Relaxed structures from a DFT study of these cases:
- an O vacancy with added NH near the interface of amorphous Al2O3 on amorphous InGa3Zn2O8
- an O vacancy near the interface of amorphous Al2O3 on amorphous InGa3Zn2O8

They can include metastable forms and reference structures, such as a clean host or a free molecule. Learned potentials proposed many of the starting structures, and made any amorphous part.

A periodic cell (Al52Ga30HIn10NO157Zn20, charge +3, net moment 1 μB), relaxed in HSE06:
271
Lattice="11 0 0 0 11 0 0 0 25.3497" pbc="T T T"
Ga 8.385 3.92 0.197
O 7.877 9.372 0.22
O 0.281 9.91 0.292
In 2.537 3.903 0.418
Zn 7.555 0.322 0.728
Zn 3.586 0.679 0.689
O 5.603 7.179 0.684
Ga 9.588 9.096 0.934
Ga 5.546 5.229 0.954
Ga 3.448 7.327 1
O 8.966 5.477 1.111
O 5.782 3.189 1.197
O 3.689 5.459 1.151
In 10.986 6.195 1.224
O 1.524 7.723 1.192
O 8.996 2.839 1.568
Zn 10.944 2.889 1.65
O 2.957 2.301 1.674
O 0.348 1.004 1.753
O 3.283 10.114 1.753
Zn 1.438 9.699 1.908
O 8.977 10.552 2.144
O 6.277 0.365 2.2
O 0.75 4.494 2.331
O 9.872 7.798 2.32
Ga 6.028 2.107 2.618
Zn 8.3 6.422 2.713
O 5.994 5.516 2.79
O 3.941 7.808 2.769
Ga 10.281 0.396 3.138
O 7.245 8.004 3.074
Zn 8.682 3.673 3.228
Ga 5.621 7.288 3.342
Ga 2.798 2.021 3.455
Ga 3.852 9.892 3.463
In 7.277 10.006 3.461
O 0.355 9.844 3.598
O 4.627 2.561 3.849
O 7.268 2.485 3.934
Zn 4.734 4.593 3.873
O 0.928 6.741 3.908
Ga 10.686 8.088 3.96
Ga 1.236 4.84 4.072
O 2.862 0.366 4.151
O 9.976 1.845 4.296
O 8.725 5.246 4.25
Zn 2.78 7.15 4.278
O 5.419 9.752 4.391
O 1.732 2.972 4.572
O 3.087 5.228 4.697
O 8.596 10.685 4.948
O 2.957 8.914 5.023
Zn 1.59 10.324 5.107
Ga 8.27 1.528 5.197
O 5.192 7.217 5.178
Ga 5.449 2.472 5.542
O 5.881 4.278 5.608
O 10.018 8.037 5.647
Zn 10.709 2.9 5.822
O 0.49 4.71 5.819
Ga 4.617 8.845 5.953
O 6.604 1.162 6.081
In 7.803 4.968 6.095
Zn 4.799 5.854 6.413
O 8.694 2.88 6.518
In 2.412 3.903 6.501
Zn 10.701 6.339 6.566
O 4.022 2.496 6.734
In 9.078 9.579 6.683
O 0.564 10.33 6.695
O 4.523 10.444 6.977
O 7.071 9.17 7.23
Ga 6.293 10.827 7.345
O 0.938 2.496 7.438
O 9.103 5.735 7.431
O 1.226 7.085 7.526
Zn 1.534 0.643 7.694
O 6.272 5.884 7.743
O 3.571 5.139 7.765
O 4.224 8.029 7.771
Ga 0.804 8.796 7.775
O 8.821 0.271 8.057
Ga 4.412 1.932 8.422
In 8.074 2.216 8.47
O 10.074 8.951 8.535
O 6.133 1.24 8.65
Ga 3.854 9.769 8.633
Zn 2.788 6.776 8.705
In 6.169 7.804 8.762
O 3.133 0.742 8.863
O 2.038 9.506 8.888
Ga 5.216 4.903 8.959
Ga 0.339 2.754 9.195
Zn 8.817 5.234 9.223
O 7.058 4.051 9.435
O 9.614 3.271 9.516
O 5.482 9.711 9.578
O 0.217 0.904 9.712
O 4.452 3.304 9.653
Ga 9.599 10.906 9.731
O 1.562 3.957 9.868
O 4.811 6.363 10.022
O 7.771 7.297 9.972
Ga 9.478 7.952 9.966
Zn 1.879 0.027 10.301
Zn 6.3 0.247 10.444
H 7.064 3.888 10.395
O 10.035 6.275 10.431
O 8.223 1.024 10.54
O 2.065 6.926 10.651
Ga 3.037 3.353 10.833
O 9.767 9.509 11.026
In 0.711 5.416 11.213
O 2.941 9.803 11.304
O 2.448 1.739 11.516
In 9.194 2.55 11.689
Zn 7.801 6.349 11.787
Ga 4.407 6.407 11.814
Ga 2.166 8.299 11.901
O 5.349 0.934 12.01
O 3.555 4.666 12.044
O 10.947 3.572 12.081
O 8.048 4.383 12.113
Zn 3.636 0.173 12.451
O 6.054 6.997 12.451
Ga 1.099 1.514 12.817
O 10.316 1.073 12.868
Ga 9.874 9.143 12.869
O 3.458 7.496 13.005
O 8.464 7.929 12.985
O 0.614 8.338 13.011
O 0.662 5.653 13.316
Ga 6.424 1.105 13.422
O 1.992 0.043 13.526
O 8.011 2.033 13.617
Ga 6.75 8.319 13.596
N 5.953 3.685 13.783
Zn 3.989 4.042 13.774
Al 0.174 4.058 13.844
Al 7.894 4.031 13.852
O 1.421 2.806 14.03
O 6.638 10.224 13.96
Al 0.721 7.075 14.289
O 9.718 10.04 14.466
Ga 9.524 0.941 14.647
O 9.553 3.958 14.58
O 7.54 5.601 14.768
Al 3.741 7.505 14.839
O 4.233 5.71 14.986
O 5.821 7.659 15.111
O 3.43 9.306 15.12
O 5.618 1.373 15.159
Al 2.069 10.474 15.165
O 2.103 6.813 15.297
O 10.35 7.306 15.336
O 3.313 3.444 15.555
Al 5.907 5.815 15.6
Al 6.547 10.901 15.634
Al 8.793 6.519 15.73
Al 1.527 2.513 15.824
O 10.62 1.918 15.906
O 0.833 4.296 15.864
Al 2.544 5.142 15.868
O 8.183 0.389 16.033
O 2.365 0.964 16.049
Al 9.989 9.015 15.959
O 0.721 9.669 16.047
O 8.301 8.238 16.109
Al 4.846 2.709 16.161
Al 9.919 3.598 16.392
O 5.908 4.127 16.412
O 5.775 9.758 16.64
Al 6.654 8.186 16.8
Al 4.104 9.326 16.775
O 9.098 5.216 16.919
O 8.216 2.909 16.981
O 4.099 7.607 16.987
O 6.769 6.357 17.168
Al 7.418 4.457 17.339
Al 8.115 1.275 17.57
O 4.429 1.95 17.648
O 2.627 5.302 17.61
O 2.953 10.195 17.648
O 1.655 2.574 17.773
Al 1.213 9.639 17.775
Al 2.795 1.034 17.91
Al 2.935 6.97 18.132
O 10.279 9.125 18.113
O 10.459 3.505 18.215
O 1.477 7.96 18.242
O 6.658 0.62 18.323
Al 1.296 4.322 18.377
O 6.97 8.493 18.521
O 1.004 0.22 18.596
O 9.505 0.866 18.551
Al 0.063 1.824 18.552
O 0.251 5.727 18.747
Al 10.838 7.442 18.9
Al 9.569 5.037 19.009
Al 7.367 6.797 18.983
O 7.63 4.795 19.073
O 9.124 6.857 19.138
Al 5.25 1.56 19.195
Al 6.488 10.022 19.434
Al 9.585 10.278 19.361
O 3.508 0.964 19.648
O 4.802 9.352 19.613
O 3.596 6.795 19.729
O 6.068 2.898 20.139
O 2.026 4.206 20.063
O 6.059 6.414 20.113
O 8.092 10.135 20.233
O 0.592 1.907 20.267
Al 1.11 0.161 20.486
O 5.786 0.443 20.605
Al 6.205 4.681 20.553
Al 5.008 7.833 20.609
O 2.254 9.777 20.609
O 9.837 4.621 20.737
Al 3.055 5.491 20.737
O 0.284 7.551 20.715
Al 3.938 10.523 20.66
O 10.598 10.256 20.77
Al 1.462 3.011 21.26
O 4.433 4.596 21.389
Al 6.64 1.776 21.498
O 6.366 8.639 21.502
Al 0.08 5.689 21.595
Al 1.903 8.283 21.601
O 1.788 6.36 21.689
O 3.708 8.149 21.897
Al 7.723 9.584 21.888
O 8.321 2.295 21.967
O 7.246 4.849 22.043
Al 8.857 4.085 22.14
O 1.105 0.419 22.275
O 2.809 2.418 22.265
O 0.639 4.053 22.402
O 4.02 10.915 22.482
Al 10.728 10.2 22.613
Al 4.229 3.387 22.677
O 9.208 9.065 22.708
O 7.181 0.099 22.835
O 5.709 2.446 22.847
O 9.899 6.073 22.797
Al 2.587 0.801 23.057
O 0.939 8.862 23.053
O 5.088 6.366 23.4
Al 8.517 1.327 23.475
Al 6.664 5.767 23.459
Al 4.319 7.889 23.508
Al 5.464 10.8 23.541
Al 9.334 7.494 23.57
O 10.031 0.47 23.867
O 9.345 3.745 23.891
O 7.658 7.127 24.023
Al 0.106 3.972 24.06
O 5.489 9.13 24.118
O 4.118 3.495 24.427
O 2.968 8.002 24.633
O 2.156 0.536 24.701
Al 5.763 2.585 24.778
O 6.717 4.583 24.831
Al 1.143 8.41 24.808
O 5.166 0.859 24.907
O 7.581 1.904 24.861
O 0.985 5.157 25
O 10.359 7.729 24.994
O 0.568 2.594 25.054
Al 6.669 8.198 25.073
Al 0.454 0.757 25.238
